Relaxed structures from a DFT study of C substituting for Si at the (131) twin boundary in C54 TiSi2

They can include metastable forms and reference structures, such as a clean host or a free molecule. Learned potentials proposed many of the starting structures, and made any amorphous part.

A periodic cell (1 C, 95 Si and 48 Ti atoms), relaxed in r2SCAN with the first 24 atoms held:
144
Lattice="6.2638 7.4844 0 -3.5063 7.4844 0 0 0 27.4326" pbc="T T T"
Ti 1.402 2.964 0.413
Si 0.336 5.353 0.404
Si -0.906 8.06 0.448
Si 3.979 8.061 0.448
Ti 2.78 10.448 0.413
Si 1.715 12.837 0.404
Si 0.205 0.773 0.925
Si 1.583 8.257 0.925
Ti -2.142 5.871 0.962
Ti 2.743 5.87 0.962
Si -1.057 3.393 1.124
Si 0.322 10.877 1.124
Si 1.327 4.375 25.55
Ti 0.109 6.912 25.626
Ti 4.994 6.912 25.626
Si 2.706 11.86 25.55
Si -0.995 9.371 25.68
Si 3.89 9.371 25.68
Si -2.344 6.435 25.895
Si 2.541 6.435 25.895
Si 0.037 1.687 26.008
Si 1.417 9.171 26.008
Ti -1.098 4.062 26.09
Ti 0.281 11.545 26.09
Ti 0.252 6.969 2.623
Ti 5.136 6.97 2.622
Si 1.453 4.497 2.73
Si -0.923 9.428 2.666
Si 3.962 9.428 2.666
Si 2.831 11.982 2.731
Ti 0.149 2.372 3.229
Si -0.996 4.829 3.227
Si 3.889 4.829 3.228
Ti 1.528 9.856 3.231
Si -2.196 7.364 3.292
Si 2.689 7.364 3.293
Ti 2.606 3.513 4.988
Si 1.428 5.988 4.963
Si 0.275 8.515 5.009
Si 5.16 8.514 5.005
Ti 3.984 10.996 4.984
Si 2.806 13.47 4.96
Ti -1.016 6.378 5.532
Ti 3.869 6.379 5.534
Si -2.171 8.85 5.5
Si 2.714 8.85 5.503
Si 0.163 3.897 5.564
Si 1.544 11.38 5.565
Si -1.11 2.491 7.21
Si 0.272 9.979 7.213
Si -2.276 5.028 7.287
Si 2.61 5.037 7.295
Ti -3.438 7.504 7.253
Ti 1.446 7.506 7.256
Ti 1.333 2.896 7.819
Si 0.163 5.379 7.799
Ti 2.712 10.373 7.831
Si 1.547 12.859 7.796
Si -1 7.899 7.86
Si 3.887 7.897 7.864
Si 0.06 1.533 9.546
Ti -1.105 4.015 9.53
Si -2.267 6.49 9.493
Si 2.611 6.507 9.525
Ti 0.271 11.511 9.518
Si 1.432 9.013 9.555
Si 1.338 4.412 10.126
Si -1.004 9.393 10.052
Si 3.872 9.373 10.068
Si 2.714 11.893 10.13
Ti 0.164 6.885 10.159
Ti 5.053 6.886 10.153
Si 0.06 3.044 11.792
Ti -2.228 8.022 11.833
Si 1.44 10.572 11.836
Ti 2.669 8.055 11.897
Si -1.141 5.62 11.993
Si 3.758 5.618 11.976
Si 0.213 8.523 12.23
Si 2.686 13.226 12.241
Si 1.326 5.796 12.295
Si 5.154 8.424 12.313
Ti 2.494 3.442 12.382
Ti 3.875 10.881 12.408
C 0.221 0.483 13.817
Si 1.073 2.171 14.099
Ti -0.058 4.502 14.118
Si -1.395 7.011 14.111
Si 2.407 9.594 14.123
Ti 1.309 11.985 14.125
Si 3.587 6.868 14.199
Si 1.139 6.746 14.607
Ti 0.009 9.129 14.733
Si 2.417 4.145 14.849
Ti 4.889 9.09 14.75
Si 3.736 11.637 14.853
Si -1.261 5.617 16.298
Ti -2.431 8.019 16.254
Si -0.083 3.004 16.443
Si 3.696 5.545 16.376
Ti 2.483 8.007 16.361
Si 1.285 10.476 16.477
Ti 1.196 5.137 16.937
Si 0.026 7.622 17.018
Si 4.953 7.563 16.993
Si 3.74 10.147 16.955
Si -1.153 10.155 16.954
Ti 2.596 12.569 17.008
Si -0.055 1.502 18.667
Ti -1.234 3.989 18.696
Si 2.477 6.449 18.73
Si -2.401 6.471 18.717
Si 1.323 8.982 18.696
Ti 0.148 11.461 18.719
Si 0.042 6.135 19.217
Si 4.93 6.122 19.224
Ti 3.772 8.587 19.246
Si 1.206 3.592 19.284
Ti -1.119 8.599 19.265
Si 2.594 11.068 19.304
Si 2.493 4.996 20.93
Si 3.87 12.481 20.933
Ti 1.313 7.462 20.986
Ti 6.2 7.469 20.983
Si 0.153 9.937 21.021
Si 5.035 9.938 21.005
Si 1.221 2.114 21.518
Ti 0.05 4.596 21.548
Si 2.6 9.589 21.523
Si -1.127 7.075 21.582
Si 3.761 7.073 21.584
Ti 1.434 12.077 21.554
Ti 2.498 3.462 23.244
Si 0.15 8.463 23.249
Si 5.035 8.467 23.247
Ti 3.877 10.947 23.241
Si 1.345 5.947 23.277
Si 2.725 13.434 23.277
Si 0.052 3.074 23.837
Si -1.086 5.592 23.775
Si 3.799 5.592 23.773
Si 1.432 10.559 23.839
Ti -2.286 8.088 23.868
Ti 2.599 8.086 23.869

A periodic cell (1 C, 95 Si and 48 Ti atoms), relaxed in r2SCAN with the first 24 atoms held:
144
Lattice="6.2638 7.4844 0 -3.5063 7.4844 0 0 0 27.4326" pbc="T T T"
Ti 1.402 2.964 0.413
Si 0.336 5.353 0.404
Si -0.906 8.06 0.448
Si 3.979 8.061 0.448
Ti 2.78 10.448 0.413
Si 1.715 12.837 0.404
Si 0.205 0.773 0.925
Si 1.583 8.257 0.925
Ti -2.142 5.871 0.962
Ti 2.743 5.87 0.962
Si -1.057 3.393 1.124
Si 0.322 10.877 1.124
Si 1.327 4.375 25.55
Ti 0.109 6.912 25.626
Ti 4.994 6.912 25.626
Si 2.706 11.86 25.55
Si -0.995 9.371 25.68
Si 3.89 9.371 25.68
Si -2.344 6.435 25.895
Si 2.541 6.435 25.895
Si 0.037 1.687 26.008
Si 1.417 9.171 26.008
Ti -1.098 4.062 26.09
Ti 0.281 11.545 26.09
Ti 0.243 6.966 2.623
Ti 5.126 6.963 2.619
Si 1.446 4.493 2.731
Si -0.93 9.423 2.665
Si 3.952 9.422 2.661
Si 2.824 11.975 2.724
Ti 0.139 2.364 3.226
Si -1.006 4.822 3.227
Si 3.879 4.822 3.236
Ti 1.518 9.848 3.233
Si -2.208 7.355 3.291
Si 2.679 7.357 3.297
Ti 2.588 3.501 4.989
Si 1.41 5.979 4.966
Si 0.257 8.502 5.008
Si 5.138 8.505 4.999
Ti 3.961 10.978 4.974
Si 2.783 13.451 4.953
Ti -1.039 6.363 5.525
Ti 3.852 6.366 5.544
Si -2.189 8.837 5.498
Si 2.691 8.837 5.519
Si 0.14 3.883 5.555
Si 1.524 11.36 5.576
Si -1.144 2.478 7.201
Ti -3.476 7.479 7.23
Si 0.246 9.96 7.225
Si -2.31 5 7.273
Si 2.584 5.018 7.298
Ti 1.418 7.493 7.277
Ti 1.31 2.876 7.809
Si 0.135 5.354 7.771
Si -1.036 7.884 7.849
Si 1.516 12.839 7.822
Si 3.862 7.881 7.876
Ti 2.67 10.344 7.866
Si -2.317 6.444 9.449
Si 0.005 1.524 9.5
Ti -1.137 4.015 9.507
Si 2.586 6.496 9.535
Ti 0.24 11.468 9.551
Si 1.403 9.006 9.716
Si -1.038 9.317 10.026
Si 1.308 4.386 10.101
Ti 0.121 6.848 10.095
Si 3.848 9.359 10.084
Ti 5.025 6.868 10.171
Si 2.683 11.854 10.164
Ti -2.319 8.003 11.738
Si 0.014 3.079 11.757
Si -1.145 5.585 11.911
Si 1.427 10.443 11.89
Si 3.735 5.557 11.977
Ti 2.629 8.025 11.956
Si 5.069 8.495 12.241
Si 1.3 5.826 12.255
Si 2.703 13.262 12.297
Ti 2.448 3.326 12.402
Ti 3.872 10.917 12.387
C -1.113 8.738 13.145
Ti 0.007 4.5 14.097
Si -1.202 7.042 14.065
Si 2.453 9.617 14.114
Ti 1.383 12.014 14.147
Si 1.012 2.067 14.186
Si 3.714 6.908 14.182
Si 1.206 6.775 14.565
Si 2.613 14.235 14.639
Ti 4.898 9.12 14.741
Ti 0.085 9.178 14.725
Si 2.457 4.136 14.847
Si 3.844 11.599 14.839
Si -1.17 5.561 16.396
Si 3.717 5.558 16.392
Ti -2.353 8.017 16.399
Ti 2.545 8.022 16.35
Si -0.055 3.02 16.488
Si 1.345 10.514 16.484
Ti 1.26 5.157 16.93
Ti 2.648 12.642 16.945
Si 0.102 7.632 17.006
Si 4.977 7.624 17.032
Si -1.106 10.172 16.959
Si 3.781 10.171 16.955
Si -0.025 1.521 18.698
Ti -1.198 3.999 18.712
Si -2.37 6.478 18.739
Si 2.512 6.475 18.726
Si 1.358 9.006 18.684
Ti 0.18 11.476 18.725
Si 0.077 6.141 19.222
Si 4.958 6.134 19.234
Si 1.242 3.61 19.293
Ti -1.082 8.616 19.257
Ti 3.798 8.609 19.263
Si 2.625 11.093 19.292
Si 2.517 5.009 20.936
Si 3.895 12.491 20.94
Ti 1.339 7.475 20.987
Ti 6.223 7.475 20.991
Si 0.177 9.948 21.022
Si 5.061 9.951 21.02
Si 1.243 2.12 21.519
Ti 0.077 4.608 21.55
Si 2.623 9.603 21.518
Si -1.102 7.083 21.582
Si 3.782 7.082 21.585
Ti 1.455 12.089 21.552
Ti 2.509 3.469 23.247
Ti 3.888 10.951 23.249
Si 1.357 5.956 23.282
Si 0.162 8.471 23.252
Si 5.047 8.472 23.252
Si 2.736 13.439 23.282
Si 0.064 3.079 23.836
Si -1.075 5.596 23.772
Si 3.81 5.596 23.774
Si 1.441 10.563 23.837
Ti -2.275 8.091 23.868
Ti 2.61 8.092 23.867

A slab (1 C, 95 Si and 48 Ti atoms), relaxed in r2SCAN with the first 24 atoms held:
144
Lattice="6.2638 7.4844 0 -3.5063 7.4844 0 0 0 38.73" pbc="T T F"
Si 1.315 4.378 17.936
Si 2.694 11.862 17.936
Ti 0.093 6.913 18.009
Ti 4.978 6.913 18.009
Si -1.007 9.375 18.069
Si 3.877 9.375 18.069
Si -2.359 6.437 18.291
Si 2.526 6.437 18.291
Si 0.026 1.689 18.4
Si 1.405 9.173 18.4
Ti -1.11 4.064 18.481
Ti 0.269 11.548 18.481
Ti 1.395 2.971 20.236
Si 0.334 5.364 20.227
Ti 2.774 10.455 20.236
Si 1.713 12.848 20.227
Si -0.907 8.068 20.274
Si 3.978 8.069 20.274
Si 0.205 0.783 20.758
Ti -2.143 5.876 20.789
Ti 2.742 5.876 20.789
Si 1.584 8.267 20.758
Si -1.062 3.403 20.951
Si 0.317 10.887 20.951
Si 1.096 1.935 6.496
Ti -0.03 4.475 6.539
Si -1.264 6.988 6.534
Si 3.621 6.988 6.534
Si 2.475 9.419 6.496
Ti 1.348 11.959 6.539
Si 1.176 6.69 7.026
Si 2.555 14.175 7.026
Si 2.398 4.01 7.105
Ti 0.057 9.14 7.096
Ti 4.942 9.14 7.096
Si 3.776 11.495 7.105
Si -1.22 5.548 8.695
Si 3.665 5.548 8.695
Si -0.024 2.967 8.813
Ti -2.406 7.975 8.791
Ti 2.479 7.975 8.791
Si 1.355 10.451 8.813
Ti 1.218 5.129 9.306
Si -1.105 10.134 9.293
Si 3.78 10.134 9.293
Ti 2.597 12.614 9.306
Si 0.04 7.597 9.37
Si 4.925 7.597 9.37
Si -0.06 1.494 11.052
Ti -1.225 3.972 11.074
Si -2.401 6.453 11.096
Si 2.484 6.453 11.096
Si 1.318 8.978 11.052
Ti 0.154 11.457 11.074
Si 0.044 6.114 11.611
Si 4.929 6.114 11.611
Ti -1.12 8.591 11.649
Ti 3.765 8.591 11.649
Si 1.218 3.588 11.654
Si 2.596 11.072 11.653
Si 2.492 4.987 13.309
Si 3.87 12.472 13.308
Ti 1.316 7.461 13.361
Ti 6.201 7.462 13.361
Si 0.151 9.935 13.394
Si 5.036 9.935 13.394
Si 1.218 2.109 13.899
Ti 0.052 4.591 13.93
Si 2.596 9.594 13.899
Ti 1.431 12.075 13.931
Si -1.126 7.067 13.966
Si 3.759 7.066 13.966
Ti 2.491 3.461 15.627
Si 0.144 8.467 15.632
Si 5.028 8.467 15.632
Ti 3.87 10.945 15.626
Si 1.339 5.948 15.658
Si 2.719 13.433 15.658
Si 0.045 3.075 16.224
Si -1.094 5.59 16.159
Si 3.791 5.59 16.16
Si 1.424 10.56 16.224
Ti -2.292 8.087 16.256
Ti 2.592 8.087 16.256
Ti 0.245 6.984 22.456
Ti 5.131 6.986 22.456
Si -0.932 9.442 22.497
Si 3.952 9.443 22.498
Si 1.446 4.514 22.567
Si 2.824 11.997 22.565
Ti 0.138 2.383 23.059
Si -1.006 4.839 23.062
Si 3.882 4.843 23.06
Si -2.204 7.376 23.125
Si 2.682 7.377 23.126
Ti 1.517 9.868 23.061
Ti 2.591 3.524 24.811
Si 1.417 5.99 24.79
Si 0.258 8.529 24.839
Si 5.146 8.533 24.847
Ti 3.969 11.009 24.825
Si 2.794 13.482 24.796
Si -2.188 8.868 25.341
Si 2.699 8.865 25.339
Si 0.152 3.905 25.415
Ti -1.026 6.39 25.375
Ti 3.856 6.394 25.379
Si 1.525 11.394 25.403
Si -1.118 2.517 27.077
Si -2.297 5.05 27.125
Si 2.591 5.054 27.132
Ti -3.463 7.522 27.087
Ti 1.422 7.526 27.085
Si 0.259 10.009 27.06
Si 0.142 5.376 27.619
Si 1.526 12.873 27.624
Ti 1.329 2.916 27.682
Si -1.027 7.933 27.655
Si 3.862 7.915 27.706
Ti 2.703 10.391 27.664
Si 0.054 1.592 29.448
Si 2.579 6.511 29.417
Si -2.293 6.553 29.375
Si 1.434 9.053 29.426
Ti 0.278 11.542 29.398
Ti -1.105 4.079 29.457
Ti 0.139 6.91 29.916
Ti 5.033 6.908 29.912
Si -0.998 9.416 29.879
Si 3.88 9.368 29.942
Si 1.35 4.445 30.019
Si 2.713 11.972 30.002
Si 1.448 10.425 31.57
Si 0.081 2.996 31.714
Si 3.725 5.625 31.693
Ti 2.488 8.013 31.679
Ti -2.12 8.112 31.709
Si -1.095 5.553 31.762
C -0.176 7.132 31.973
Si 2.668 13.471 32.124
Ti 2.55 3.388 32.191
Si 5.001 8.35 32.199
Ti 3.905 10.914 32.175
Si 0.196 8.696 32.877

A slab (1 C, 95 Si and 48 Ti atoms), relaxed in r2SCAN with the first 24 atoms held:
144
Lattice="6.2638 7.4844 0 -3.5063 7.4844 0 0 0 38.73" pbc="T T F"
Si 1.315 4.378 17.936
Si 2.694 11.862 17.936
Ti 0.093 6.913 18.009
Ti 4.978 6.913 18.009
Si -1.007 9.375 18.069
Si 3.877 9.375 18.069
Si -2.359 6.437 18.291
Si 2.526 6.437 18.291
Si 0.026 1.689 18.4
Si 1.405 9.173 18.4
Ti -1.11 4.064 18.481
Ti 0.269 11.548 18.481
Ti 1.395 2.971 20.236
Si 0.334 5.364 20.227
Ti 2.774 10.455 20.236
Si 1.713 12.848 20.227
Si -0.907 8.068 20.274
Si 3.978 8.069 20.274
Si 0.205 0.783 20.758
Ti -2.143 5.876 20.789
Ti 2.742 5.876 20.789
Si 1.584 8.267 20.758
Si -1.062 3.403 20.951
Si 0.317 10.887 20.951
Si 1.093 1.936 6.496
Ti -0.033 4.476 6.539
Si -1.267 6.99 6.534
Si 3.618 6.99 6.534
Si 2.472 9.42 6.496
Ti 1.345 11.96 6.539
Si 1.173 6.692 7.027
Si 2.552 14.176 7.026
Si 2.395 4.012 7.105
Ti 0.054 9.142 7.097
Ti 4.939 9.142 7.096
Si 3.774 11.496 7.105
Si -1.223 5.549 8.695
Si 3.663 5.549 8.695
Si -0.026 2.968 8.813
Ti -2.409 7.976 8.791
Ti 2.476 7.976 8.791
Si 1.353 10.453 8.814
Ti 1.216 5.13 9.307
Si -1.107 10.135 9.293
Si 3.778 10.135 9.293
Ti 2.595 12.615 9.306
Si 0.038 7.598 9.37
Si 4.923 7.598 9.37
Si -0.062 1.495 11.052
Ti -1.227 3.974 11.074
Si -2.403 6.454 11.096
Si 2.482 6.454 11.096
Si 1.316 8.98 11.052
Ti 0.152 11.458 11.074
Si 0.042 6.115 11.611
Si 4.927 6.115 11.611
Ti -1.122 8.592 11.65
Ti 3.763 8.592 11.649
Si 1.215 3.589 11.654
Si 2.594 11.073 11.654
Si 2.49 4.988 13.309
Si 3.869 12.472 13.309
Ti 1.314 7.462 13.362
Ti 6.199 7.462 13.361
Si 0.15 9.936 13.395
Si 5.035 9.936 13.394
Si 1.216 2.11 13.899
Ti 0.051 4.591 13.931
Si 2.595 9.595 13.899
Ti 1.43 12.076 13.931
Si -1.127 7.067 13.967
Si 3.758 7.067 13.966
Ti 2.49 3.461 15.627
Si 0.143 8.467 15.632
Si 5.028 8.467 15.632
Ti 3.869 10.945 15.626
Si 1.339 5.949 15.658
Si 2.718 13.434 15.658
Si 0.044 3.076 16.224
Si -1.095 5.59 16.16
Si 3.79 5.591 16.16
Si 1.423 10.56 16.224
Ti -2.293 8.087 16.257
Ti 2.592 8.087 16.256
Ti 0.245 6.983 22.453
Ti 5.132 6.983 22.458
Si -0.931 9.442 22.496
Si 3.955 9.44 22.499
Si 1.445 4.51 22.563
Si 2.823 11.997 22.566
Ti 0.141 2.383 23.062
Si -1.003 4.84 23.062
Si 3.881 4.839 23.054
Si -2.201 7.377 23.124
Si 2.682 7.372 23.116
Ti 1.519 9.865 23.056
Ti 2.592 3.531 24.823
Si 1.42 6 24.799
Si 0.266 8.53 24.844
Si 5.157 8.526 24.846
Ti 3.975 11.011 24.827
Si 2.801 13.482 24.784
Si -2.179 8.869 25.343
Si 2.705 8.855 25.323
Si 0.156 3.914 25.42
Ti -1.021 6.395 25.381
Ti 3.861 6.392 25.366
Si 1.526 11.391 25.389
Si -1.109 2.51 27.072
Si -2.293 5.044 27.113
Si 2.596 5.049 27.14
Ti -3.445 7.528 27.085
Ti 1.435 7.526 27.095
Si 0.255 10.001 27.061
Ti 2.705 10.355 27.594
Si 1.519 12.889 27.597
Ti 1.322 2.906 27.689
Si 0.155 5.388 27.658
Si -1.007 7.915 27.704
Si 3.88 7.929 27.72
Si 2.604 6.548 29.372
Si -2.262 6.573 29.391
Si 1.438 9.086 29.434
Ti 0.29 11.568 29.416
Si 0.016 1.599 29.478
Ti -1.08 4.036 29.457
Si 2.741 11.982 29.622
Si -0.973 9.399 29.907
Ti 0.171 6.91 29.991
Ti 5.056 6.887 29.971
Si 3.803 9.426 30.007
Si 1.378 4.506 30.053
Si 0.143 2.989 31.607
Si -1.279 5.538 31.654
Ti -2.323 8.107 31.652
Si 3.741 5.57 31.781
Ti 2.491 8.076 31.755
Ti 2.209 11.167 31.903
Ti -0.713 10.715 32.18
Si 1.174 5.863 32.268
Si 4.951 8.317 32.281
C 1.107 9.642 32.432
Si 0.023 8.171 32.469
Si 2.627 13.629 32.481

A slab (96 Si and 48 Ti atoms), relaxed in r2SCAN with the first 24 atoms held:
144
Lattice="6.2638 7.4844 0 -3.5063 7.4844 0 0 0 38.73" pbc="T T F"
Si 1.315 4.378 17.936
Si 2.694 11.862 17.936
Ti 0.093 6.913 18.009
Ti 4.978 6.913 18.009
Si -1.007 9.375 18.069
Si 3.877 9.375 18.069
Si -2.359 6.437 18.291
Si 2.526 6.437 18.291
Si 0.026 1.689 18.4
Si 1.405 9.173 18.4
Ti -1.11 4.064 18.481
Ti 0.269 11.548 18.481
Ti 1.395 2.971 20.236
Si 0.334 5.364 20.227
Ti 2.774 10.455 20.236
Si 1.713 12.848 20.227
Si -0.907 8.068 20.274
Si 3.978 8.069 20.274
Si 0.205 0.783 20.758
Ti -2.143 5.876 20.789
Ti 2.742 5.876 20.789
Si 1.584 8.267 20.758
Si -1.062 3.403 20.951
Si 0.317 10.887 20.951
Si 1.093 1.935 6.496
Ti -0.034 4.475 6.539
Si -1.267 6.989 6.534
Si 3.617 6.989 6.534
Si 2.471 9.419 6.496
Ti 1.345 11.96 6.539
Si 1.173 6.691 7.027
Si 2.551 14.175 7.027
Si 2.394 4.011 7.106
Ti 0.053 9.141 7.096
Ti 4.938 9.141 7.096
Si 3.773 11.495 7.105
Si -1.223 5.548 8.695
Si 3.662 5.548 8.695
Si -0.027 2.968 8.813
Ti -2.409 7.975 8.791
Ti 2.476 7.975 8.791
Si 1.352 10.452 8.814
Ti 1.215 5.13 9.307
Si -1.108 10.134 9.294
Si 3.777 10.134 9.293
Ti 2.594 12.614 9.306
Si 0.037 7.597 9.37
Si 4.922 7.598 9.37
Si -0.063 1.495 11.052
Ti -1.227 3.973 11.074
Si -2.404 6.454 11.096
Si 2.481 6.454 11.096
Si 1.316 8.979 11.052
Ti 0.151 11.457 11.074
Si 0.042 6.115 11.612
Si 4.927 6.115 11.611
Ti -1.122 8.591 11.65
Ti 3.763 8.591 11.65
Si 1.215 3.588 11.654
Si 2.594 11.073 11.654
Si 2.49 4.987 13.309
Si 3.868 12.472 13.309
Ti 1.314 7.462 13.362
Ti 6.199 7.462 13.361
Si 0.15 9.935 13.395
Si 5.035 9.935 13.395
Si 1.216 2.11 13.899
Ti 0.05 4.591 13.931
Si 2.595 9.594 13.899
Ti 1.429 12.075 13.931
Si -1.128 7.067 13.967
Si 3.757 7.067 13.967
Ti 2.49 3.461 15.627
Si 0.142 8.468 15.632
Si 5.028 8.467 15.631
Ti 3.869 10.945 15.627
Si 1.339 5.948 15.657
Si 2.717 13.433 15.658
Si 0.044 3.075 16.225
Si -1.095 5.59 16.16
Si 3.79 5.59 16.16
Si 1.423 10.56 16.224
Ti -2.293 8.087 16.257
Ti 2.591 8.087 16.256
Ti 0.245 6.984 22.455
Ti 5.133 6.984 22.461
Si -0.932 9.444 22.492
Si 3.956 9.442 22.498
Si 1.442 4.513 22.563
Si 2.824 11.994 22.562
Ti 0.14 2.387 23.067
Si -1.005 4.842 23.063
Si 3.879 4.838 23.05
Si -2.199 7.379 23.119
Si 2.683 7.38 23.113
Ti 1.519 9.866 23.06
Ti 2.595 3.53 24.823
Si 1.412 5.996 24.782
Si 0.27 8.523 24.839
Ti 3.978 11.008 24.831
Si 2.803 13.486 24.767
Si 5.151 8.535 24.852
Ti 3.851 6.394 25.348
Si -2.182 8.869 25.327
Si 2.702 8.857 25.344
Si 0.157 3.917 25.429
Ti -1.021 6.394 25.39
Si 1.535 11.382 25.379
Si -1.114 2.5 27.058
Si -2.265 5.014 27.086
Si 2.545 5.053 27.117
Ti -3.44 7.54 27.087
Ti 1.442 7.524 27.11
Si 0.266 10.013 27.056
Si 1.425 12.917 27.471
Si -0.974 7.949 27.608
Ti 1.33 2.9 27.682
Si 0.15 5.397 27.707
Ti 2.689 10.359 27.693
Si 3.874 7.939 27.754
Si -2.203 6.835 29.319
Ti 0.323 11.552 29.34
Si 2.814 12.304 29.305
Si 2.608 6.511 29.377
Si 0.042 1.626 29.482
Ti -1.072 4.008 29.498
Si 1.397 9.068 29.535
Ti 5.08 6.911 29.952
Si 3.868 9.304 29.986
Si -0.981 9.442 29.981
Si 1.397 4.472 30.13
Ti 0.181 6.855 30.138
Si -1.819 5.522 31.41
Ti 2.305 11.165 31.42
Si 0.143 2.947 31.647
Si 3.791 5.519 31.641
Ti -2.35 8.07 31.655
Ti 2.54 7.966 31.768
Ti 2.646 3.321 32.259
Si 1.479 5.636 32.331
Si 0.009 8.318 32.288
Si 4.957 8.326 32.295
Si 2.465 13.608 32.556
Si 1.384 9.779 33.287

A slab (1 C, 95 Si and 48 Ti atoms), relaxed in r2SCAN with the first 24 atoms held:
144
Lattice="6.2638 7.4844 0 -3.5063 7.4844 0 0 0 38.73" pbc="T T F"
Si 1.315 4.378 17.936
Si 2.694 11.862 17.936
Ti 0.093 6.913 18.009
Ti 4.978 6.913 18.009
Si -1.007 9.375 18.069
Si 3.877 9.375 18.069
Si -2.359 6.437 18.291
Si 2.526 6.437 18.291
Si 0.026 1.689 18.4
Si 1.405 9.173 18.4
Ti -1.11 4.064 18.481
Ti 0.269 11.548 18.481
Ti 1.395 2.971 20.236
Si 0.334 5.364 20.227
Ti 2.774 10.455 20.236
Si 1.713 12.848 20.227
Si -0.907 8.068 20.274
Si 3.978 8.069 20.274
Si 0.205 0.783 20.758
Ti -2.143 5.876 20.789
Ti 2.742 5.876 20.789
Si 1.584 8.267 20.758
Si -1.062 3.403 20.951
Si 0.317 10.887 20.951
Si 1.093 1.936 6.496
Ti -0.034 4.476 6.539
Si -1.267 6.989 6.534
Si 3.618 6.989 6.534
Si 2.471 9.42 6.496
Ti 1.345 11.96 6.539
Si 1.173 6.692 7.027
Si 2.551 14.176 7.027
Si 2.394 4.011 7.105
Ti 0.053 9.142 7.096
Ti 4.938 9.142 7.097
Si 3.773 11.496 7.106
Si -1.223 5.549 8.695
Si 3.662 5.549 8.695
Si -0.027 2.968 8.814
Ti -2.409 7.976 8.791
Ti 2.476 7.976 8.791
Si 1.352 10.452 8.813
Ti 1.215 5.13 9.306
Si -1.108 10.135 9.293
Si 3.777 10.135 9.293
Ti 2.594 12.615 9.306
Si 0.037 7.598 9.37
Si 4.922 7.598 9.37
Si -0.063 1.495 11.052
Ti -1.227 3.973 11.074
Si -2.404 6.454 11.096
Si 2.481 6.454 11.096
Si 1.316 8.979 11.052
Ti 0.152 11.458 11.074
Si 0.042 6.115 11.611
Si 4.927 6.115 11.611
Ti -1.122 8.592 11.65
Ti 3.763 8.592 11.65
Si 1.215 3.589 11.654
Si 2.594 11.073 11.654
Si 2.49 4.988 13.309
Si 3.869 12.472 13.309
Ti 1.314 7.462 13.361
Ti 6.199 7.462 13.362
Si 0.15 9.936 13.395
Si 5.035 9.936 13.395
Si 1.216 2.11 13.899
Ti 0.051 4.591 13.931
Si 2.595 9.595 13.899
Ti 1.429 12.076 13.931
Si -1.127 7.067 13.967
Si 3.757 7.067 13.967
Ti 2.49 3.461 15.627
Si 0.143 8.467 15.632
Si 5.028 8.467 15.631
Ti 3.869 10.945 15.627
Si 1.339 5.949 15.657
Si 2.718 13.433 15.658
Si 0.044 3.076 16.224
Si -1.095 5.591 16.16
Si 3.79 5.59 16.16
Si 1.423 10.56 16.224
Ti -2.293 8.087 16.256
Ti 2.592 8.087 16.256
Ti 0.247 6.986 22.455
Ti 5.133 6.983 22.456
Si -0.93 9.443 22.5
Si 3.955 9.443 22.499
Si 1.444 4.515 22.564
Si 2.824 11.996 22.564
Ti 0.141 2.386 23.064
Si -1.003 4.843 23.06
Si 3.881 4.841 23.059
Si -2.199 7.376 23.122
Si 2.684 7.374 23.121
Ti 1.52 9.867 23.061
Ti 2.596 3.527 24.824
Si 1.418 5.996 24.785
Si 0.269 8.534 24.848
Si 5.154 8.526 24.842
Ti 3.975 11.011 24.824
Si 2.8 13.48 24.785
Si -2.181 8.868 25.344
Si 2.708 8.866 25.33
Si 0.154 3.907 25.404
Ti -1.026 6.398 25.379
Ti 3.862 6.391 25.373
Si 1.535 11.397 25.412
Si -1.105 2.515 27.072
Si 2.579 5.042 27.114
Si -2.296 5.052 27.114
Ti -3.448 7.52 27.086
Ti 1.433 7.529 27.073
Si 0.265 10.006 27.067
Si 0.141 5.401 27.62
Si 1.511 12.882 27.631
Ti 1.331 2.893 27.665
Si -1.015 7.933 27.711
Si 3.879 7.918 27.664
Ti 2.719 10.383 27.659
Si 2.581 6.532 29.258
Ti -1.08 4.036 29.406
Si -2.289 6.573 29.413
Si 1.457 9.051 29.407
Si 0.068 1.588 29.476
Ti 0.3 11.585 29.497
Si 2.821 11.954 29.811
Si 1.327 4.531 29.915
Si 3.907 9.346 29.938
Ti 0.175 6.932 29.955
Ti 4.984 6.879 30.022
Si -0.983 9.393 29.967
C 3.713 5.683 31.242
Si 0.148 3.043 31.619
Si -1.273 5.629 31.643
Ti 2.643 7.775 31.614
Ti -2.325 8.054 31.708
Si 1.435 10.081 31.759
Si 1.791 12.456 31.949
Ti 2.734 4.042 32.036
Ti 3.853 10.898 32.143
Si 0.955 5.909 32.33
Si 5.021 8.579 32.262
Si 0.099 8.199 32.422
